Relaxed structures from a DFT study of BF2 adsorbed on W(110)

They can include metastable forms and reference structures, such as a clean host or a free molecule. Learned potentials proposed many of the starting structures, and made any amorphous part.

A slab (BF2W64), relaxed in rev-vdW-DF2 with the first 32 atoms held:
67
Lattice="10.9878 0 0 -3.6626 10.3594 0 0 0 22.5" pbc="T T F"
W 0 0 6
W 2.747 0 6
W 5.494 0 6
W 8.241 0 6
W -0.916 2.59 6
W 1.831 2.59 6
W 4.578 2.59 6
W 7.325 2.59 6
W -1.831 5.18 6
W 0.916 5.18 6
W 3.663 5.18 6
W 6.41 5.18 6
W -2.747 7.769 6
W 0 7.769 6
W 2.747 7.769 6
W 5.494 7.769 6
W 0.916 1.295 8.243
W 3.663 1.295 8.243
W 6.41 1.295 8.243
W 9.156 1.295 8.243
W 0 3.885 8.243
W 2.747 3.885 8.243
W 5.494 3.885 8.243
W 8.241 3.885 8.243
W -0.916 6.475 8.243
W 1.831 6.475 8.243
W 4.578 6.475 8.243
W 7.325 6.475 8.243
W -1.831 9.064 8.243
W 0.916 9.064 8.243
W 3.663 9.064 8.243
W 6.41 9.064 8.243
W 0.003 0.002 10.49
W 2.747 0 10.492
W 8.24 0.003 10.484
W 1.829 2.588 10.489
W 4.582 2.588 10.49
W 7.319 2.594 10.49
W 10.071 2.59 10.488
W -1.831 5.181 10.488
W 0.915 5.182 10.485
W 3.664 5.174 10.489
W 6.401 5.182 10.501
W -2.744 7.766 10.49
W 0.001 7.769 10.491
W 2.753 7.766 10.491
W 5.496 7.787 10.471
W 1.832 10.357 10.488
W 6.411 1.29 12.646
W 2.729 3.882 12.637
W 8.264 3.892 12.644
W 6.396 9.066 12.643
W 0.915 1.292 12.657
W 3.661 1.282 12.651
W 9.155 1.294 12.655
W 0.003 3.885 12.655
W 5.506 3.875 12.711
W -0.914 6.473 12.662
W 1.835 6.469 12.659
W 4.596 6.465 12.706
W 7.344 6.481 12.666
W -1.831 9.058 12.66
W 0.914 9.06 12.658
W 3.664 9.052 12.653
B 5.303 5.599 14.694
F 5.594 4.257 15.024
F 5.277 6.352 15.794

A slab (BF2W64), relaxed in rev-vdW-DF2 with the first 32 atoms held:
67
Lattice="10.9878 0 0 -3.6626 10.3594 0 0 0 22.5" pbc="T T F"
W 0 0 6
W 2.747 0 6
W 5.494 0 6
W 8.241 0 6
W -0.916 2.59 6
W 1.831 2.59 6
W 4.578 2.59 6
W 7.325 2.59 6
W -1.831 5.18 6
W 0.916 5.18 6
W 3.663 5.18 6
W 6.41 5.18 6
W -2.747 7.769 6
W 0 7.769 6
W 2.747 7.769 6
W 5.494 7.769 6
W 0.916 1.295 8.243
W 3.663 1.295 8.243
W 6.41 1.295 8.243
W 9.156 1.295 8.243
W 0 3.885 8.243
W 2.747 3.885 8.243
W 5.494 3.885 8.243
W 8.241 3.885 8.243
W -0.916 6.475 8.243
W 1.831 6.475 8.243
W 4.578 6.475 8.243
W 7.325 6.475 8.243
W -1.831 9.064 8.243
W 0.916 9.064 8.243
W 3.663 9.064 8.243
W 6.41 9.064 8.243
W 0.003 0.002 10.49
W 2.747 0 10.492
W 8.24 0.002 10.484
W 1.829 2.588 10.489
W 4.582 2.588 10.491
W 7.319 2.594 10.49
W 10.071 2.589 10.488
W -1.831 5.181 10.488
W 0.915 5.182 10.485
W 3.664 5.174 10.489
W 6.401 5.182 10.501
W -2.744 7.766 10.49
W 0.001 7.769 10.491
W 2.753 7.766 10.491
W 5.496 7.786 10.471
W 1.832 10.357 10.489
W 6.411 1.29 12.646
W 2.729 3.881 12.638
W 8.264 3.892 12.644
W 6.396 9.065 12.644
W 0.916 1.293 12.657
W 3.662 1.283 12.651
W 9.156 1.294 12.655
W 0.003 3.885 12.655
W 5.506 3.876 12.71
W -0.914 6.474 12.662
W 1.834 6.468 12.659
W 4.596 6.463 12.707
W 7.345 6.48 12.666
W -1.83 9.059 12.66
W 0.914 9.06 12.658
W 3.664 9.052 12.653
B 5.288 5.587 14.698
F 5.604 4.254 15.034
F 5.223 6.342 15.795

A slab (BF2W64), relaxed in rev-vdW-DF2 with the first 32 atoms held:
67
Lattice="10.9878 0 0 -3.6626 10.3594 0 0 0 22.5" pbc="T T F"
W 0 0 6
W 2.747 0 6
W 5.494 0 6
W 8.241 0 6
W -0.916 2.59 6
W 1.831 2.59 6
W 4.578 2.59 6
W 7.325 2.59 6
W -1.831 5.18 6
W 0.916 5.18 6
W 3.663 5.18 6
W 6.41 5.18 6
W -2.747 7.769 6
W 0 7.769 6
W 2.747 7.769 6
W 5.494 7.769 6
W 0.916 1.295 8.243
W 3.663 1.295 8.243
W 6.41 1.295 8.243
W 9.156 1.295 8.243
W 0 3.885 8.243
W 2.747 3.885 8.243
W 5.494 3.885 8.243
W 8.241 3.885 8.243
W -0.916 6.475 8.243
W 1.831 6.475 8.243
W 4.578 6.475 8.243
W 7.325 6.475 8.243
W -1.831 9.064 8.243
W 0.916 9.064 8.243
W 3.663 9.064 8.243
W 6.41 9.064 8.243
W 5.492 -0.001 10.488
W 8.241 0.001 10.488
W 1.816 2.582 10.471
W 4.573 2.597 10.501
W 7.319 2.594 10.491
W 10.07 2.59 10.484
W -1.829 5.179 10.488
W 0.921 5.175 10.491
W 3.668 5.181 10.489
W 6.412 5.177 10.491
W -2.747 7.769 10.492
W 0.001 7.768 10.491
W 2.745 7.769 10.485
W 5.495 7.772 10.489
W -0.912 10.358 10.49
W 7.324 10.356 10.49
W 0.91 1.307 12.643
W 6.41 1.27 12.644
W 8.246 3.885 12.646
W 4.575 6.493 12.638
W 3.663 1.275 12.667
W 9.157 1.296 12.655
W 0.012 3.888 12.653
W 2.762 3.871 12.707
W 5.507 3.876 12.711
W -0.912 6.477 12.658
W 1.838 6.473 12.659
W 7.337 6.48 12.651
W -1.825 9.066 12.66
W 0.917 9.063 12.662
W 3.663 9.061 12.655
W 6.412 9.065 12.657
B 3.816 3.498 14.695
F 5.178 3.67 15.025
F 3.096 3.276 15.795

A slab (BF2W64), relaxed in rev-vdW-DF2 with the first 32 atoms held:
67
Lattice="10.9878 0 0 -3.6626 10.3594 0 0 0 22.5" pbc="T T F"
W 0 0 6
W 2.747 0 6
W 5.494 0 6
W 8.241 0 6
W -0.916 2.59 6
W 1.831 2.59 6
W 4.578 2.59 6
W 7.325 2.59 6
W -1.831 5.18 6
W 0.916 5.18 6
W 3.663 5.18 6
W 6.41 5.18 6
W -2.747 7.769 6
W 0 7.769 6
W 2.747 7.769 6
W 5.494 7.769 6
W 0.916 1.295 8.243
W 3.663 1.295 8.243
W 6.41 1.295 8.243
W 9.156 1.295 8.243
W 0 3.885 8.243
W 2.747 3.885 8.243
W 5.494 3.885 8.243
W 8.241 3.885 8.243
W -0.916 6.475 8.243
W 1.831 6.475 8.243
W 4.578 6.475 8.243
W 7.325 6.475 8.243
W -1.831 9.064 8.243
W 0.916 9.064 8.243
W 3.663 9.064 8.243
W 6.41 9.064 8.243
W 2.746 0 10.487
W 10.982 0.004 10.49
W 1.832 2.591 10.488
W 4.578 2.592 10.485
W 7.326 2.584 10.489
W 10.064 2.592 10.501
W -1.829 5.197 10.471
W 0.919 5.177 10.489
W 3.664 5.179 10.491
W 6.416 5.176 10.491
W -2.748 7.772 10.484
W 0.003 7.772 10.49
W 2.747 7.77 10.492
W 5.495 7.768 10.488
W 1.829 10.358 10.489
W 4.582 10.358 10.491
W 0.939 1.303 12.644
W 6.392 1.292 12.638
W -0.929 6.476 12.643
W 6.411 9.06 12.646
W 3.666 1.295 12.655
W 9.169 1.285 12.711
W 0.02 3.891 12.666
W 2.749 3.884 12.662
W 5.498 3.879 12.659
W 8.259 3.876 12.707
W 1.832 6.469 12.66
W 4.577 6.47 12.658
W 7.326 6.463 12.653
W -1.832 9.064 12.654
W 0.916 9.062 12.657
W 3.662 9.052 12.651
B 8.975 3.014 14.694
F 9.251 1.668 15.024
F 8.971 3.768 15.793

A slab (BF2W64), relaxed in rev-vdW-DF2 with the first 32 atoms held:
67
Lattice="10.9878 0 0 -3.6626 10.3594 0 0 0 22.5" pbc="T T F"
W 0 0 6
W 2.747 0 6
W 5.494 0 6
W 8.241 0 6
W -0.916 2.59 6
W 1.831 2.59 6
W 4.578 2.59 6
W 7.325 2.59 6
W -1.831 5.18 6
W 0.916 5.18 6
W 3.663 5.18 6
W 6.41 5.18 6
W -2.747 7.769 6
W 0 7.769 6
W 2.747 7.769 6
W 5.494 7.769 6
W 0.916 1.295 8.243
W 3.663 1.295 8.243
W 6.41 1.295 8.243
W 9.156 1.295 8.243
W 0 3.885 8.243
W 2.747 3.885 8.243
W 5.494 3.885 8.243
W 8.241 3.885 8.243
W -0.916 6.475 8.243
W 1.831 6.475 8.243
W 4.578 6.475 8.243
W 7.325 6.475 8.243
W -1.831 9.064 8.243
W 0.916 9.064 8.243
W 3.663 9.064 8.243
W 6.41 9.064 8.243
W 5.493 0.005 10.489
W -0.914 2.59 10.487
W 1.838 2.586 10.49
W 4.575 2.592 10.49
W 7.328 2.591 10.488
W 0.916 5.177 10.484
W 3.661 5.181 10.488
W 6.409 5.18 10.492
W 9.154 5.177 10.49
W -0.002 7.753 10.471
W 2.74 7.773 10.491
W 5.492 7.77 10.491
W 8.238 7.773 10.489
W -3.663 10.358 10.488
W -0.907 10.357 10.501
W 4.579 10.357 10.485
W 0.892 1.287 12.644
W 6.428 1.298 12.637
W 2.746 3.89 12.646
W -0.902 6.473 12.643
W 3.65 1.304 12.711
W 9.153 1.295 12.655
W 0.001 3.885 12.655
W 5.495 3.897 12.65
W 8.241 3.887 12.657
W 1.83 6.487 12.653
W 4.58 6.479 12.658
W 7.324 6.481 12.66
W -1.851 9.059 12.666
W 0.897 9.073 12.707
W 3.659 9.07 12.659
W 6.408 9.066 12.662
B 0.18 9.935 14.695
F 3.566 0.921 15.026
F 0.185 9.179 15.793
